Relaxed structures: Hg0.3125Zn0.125Mg0.5625S/Hg0.0625Zn0.9375Se on GaAs(001)

Each layer is strained to the substrate's lattice, and an alloy is one quasirandom cell.

A superlattice of the two layers (Hg11Mg13S24Se24Zn24), relaxed in r2SCAN:
96
Lattice="7.9917 0 0 0 7.9917 0 0 0 34.3883" pbc="T T T"
Hg 7.966 7.971 0.61
Mg 7.977 4.005 0.728
Mg 4.023 7.985 0.706
Mg 4.028 4.012 0.795
S 1.978 4.001 2.08
S 2.046 7.972 2.102
S 6.035 4.115 2.171
S 5.943 7.917 2.188
Hg 1.962 1.982 3.641
Hg 6.036 2.013 3.62
Hg 1.96 5.991 3.694
Mg 6.039 6.023 3.696
S 3.999 2.062 5.142
S 4.071 5.913 5.109
S 7.937 6.064 5.239
S 0.003 1.945 5.255
Zn 0.017 0.015 6.564
Mg 0.007 4 6.568
Mg 3.984 3.992 6.572
Hg 3.986 7.979 6.6
S 5.987 3.997 7.923
S 1.865 0.066 8.006
S 1.998 3.958 7.969
S 6.142 7.989 7.965
Zn 1.973 2.026 9.313
Mg 5.994 2.009 9.301
Mg 1.985 5.995 9.319
Mg 6.001 5.981 9.309
S 3.937 1.983 10.631
S 0.038 2.088 10.643
S 7.986 5.892 10.68
S 3.996 6.024 10.673
Mg 3.991 3.995 12.024
Mg 3.982 0.015 12.081
Hg 7.969 0.008 12.106
Mg 7.989 3.984 12.163
S 2.04 3.993 13.441
S 5.944 4.081 13.47
S 5.887 7.931 13.594
S 2.067 7.988 13.558
Hg 5.936 2.051 15.009
Mg 5.943 5.959 15.021
Hg 2.06 2.033 15.065
Hg 2.053 5.947 15.086
S 7.907 5.841 16.445
S 7.98 2.143 16.52
S 4.087 5.987 16.62
S 4.011 2.003 16.697
Hg 7.979 7.967 17.85
Zn 4.014 4.017 17.915
Zn 7.975 4.016 17.89
Zn 4.015 7.971 17.889
Se 1.989 4.011 19.297
Se 6.004 3.999 19.337
Se 2.104 7.977 19.389
Se 5.888 7.986 19.428
Zn 2.009 2.022 20.726
Zn 5.979 2.021 20.77
Zn 2.01 5.968 20.762
Zn 5.979 5.967 20.778
Se 0.009 1.993 22.144
Se 3.983 2.002 22.167
Se 0.004 5.991 22.159
Se 3.99 5.983 22.182
Zn 0.004 0 23.569
Zn 3.991 0 23.576
Zn 0.003 3.987 23.56
Zn 3.99 3.987 23.566
Se 2.007 3.991 24.959
Se 5.982 3.99 24.951
Se 1.996 7.988 24.987
Se 5.994 7.989 24.98
Zn 2.02 2.008 26.374
Zn 5.97 2.009 26.37
Zn 2.02 5.975 26.375
Zn 5.97 5.975 26.37
Se -0.001 2.109 27.718
Se 7.991 5.875 27.721
Se 3.995 1.983 27.81
Se 3.995 5.997 27.814
Zn 3.992 3.987 29.207
Zn 3.992 7.989 29.237
Zn 0.004 3.989 29.257
Hg 0.005 7.99 29.267
Se 2.017 3.987 30.648
Se 5.975 3.988 30.635
Se 2.129 0.003 30.795
Se 5.864 0.001 30.782
Zn 2.047 2.035 32.133
Zn 5.948 2.034 32.111
Zn 2.049 5.952 32.111
Zn 5.945 5.951 32.094
Se 7.983 2.092 33.449
Se 7.987 5.884 33.415
Se 4.01 2.038 33.595
Se 4.004 5.96 33.569
